Relaxed crystal structures

Pd14Ru2NTe16 (Amm2), no spin, relaxed in r2SCAN:
{"group": "Amm2", "cell": {"a": 11.532, "b": 8.206, "c": 14.908}, "sites": [["Pd", "4c", 0.1237, 0, 0], ["Pd", "4c", 0.3733, 0, 0.0032], ["Pd", "4c", 0.3784, 0, 0.5085], ["Pd", "8f", 0.1297, 0.2436, 0.2491], ["Pd", "8f", 0.3769, 0.2488, 0.7564], ["Ru", "4c", 0.1302, 0, 0.4923], ["N", "2a", 0, 0, 0.5686], ["Te", "2a", 0, 0, 0.1618], ["Te", "2a", 0, 0, 0.7035], ["Te", "2b", 0.5, 0, 0.1675], ["Te", "2b", 0.5, 0, 0.6713], ["Te", "4c", 0.2522, 0, 0.3332], ["Te", "4c", 0.2601, 0, 0.8401], ["Te", "4d", 0, 0.246, 0.4106], ["Te", "4e", 0.5, 0.2494, 0.9219], ["Te", "8f", 0.2418, 0.2417, 0.581]]}

Pd14Ru2OTe16 (Amm2), no spin, relaxed in r2SCAN:
{"group": "Amm2", "cell": {"a": 11.624, "b": 8.246, "c": 14.66}, "sites": [["Pd", "4c", 0.1226, 0, 0], ["Pd", "4c", 0.3725, 0, 0.0013], ["Pd", "4c", 0.381, 0, 0.5017], ["Pd", "8f", 0.1286, 0.2448, 0.2463], ["Pd", "8f", 0.3756, 0.2436, 0.7517], ["Ru", "4c", 0.141, 0, 0.4837], ["O", "2a", 0, 0, 0.5702], ["Te", "2a", 0, 0, 0.1608], ["Te", "2a", 0, 0, 0.7022], ["Te", "2b", 0.5, 0, 0.1654], ["Te", "2b", 0.5, 0, 0.6673], ["Te", "4c", 0.2545, 0, 0.3301], ["Te", "4c", 0.2564, 0, 0.8385], ["Te", "4d", 0, 0.2358, 0.412], ["Te", "4e", 0.5, 0.2449, 0.9172], ["Te", "8f", 0.2429, 0.2407, 0.578]]}

Pd14Ru2CTe16 (Amm2), no spin, relaxed in r2SCAN:
{"group": "Amm2", "cell": {"a": 11.49, "b": 8.175, "c": 15.06}, "sites": [["Pd", "4c", 0.1234, 0, 0], ["Pd", "4c", 0.3732, 0, 0.0011], ["Pd", "4c", 0.3761, 0, 0.5017], ["Pd", "8f", 0.1301, 0.2409, 0.2506], ["Pd", "8f", 0.3773, 0.2462, 0.7511], ["Ru", "4c", 0.125, 0, 0.4924], ["C", "2a", 0, 0, 0.5701], ["Te", "2a", 0, 0, 0.1631], ["Te", "2a", 0, 0, 0.7083], ["Te", "2b", 0.5, 0, 0.164], ["Te", "2b", 0.5, 0, 0.6656], ["Te", "4c", 0.258, 0, 0.3292], ["Te", "4c", 0.2597, 0, 0.8387], ["Te", "4d", 0, 0.2445, 0.4115], ["Te", "4e", 0.5, 0.2483, 0.9187], ["Te", "8f", 0.2416, 0.2413, 0.5798]]}
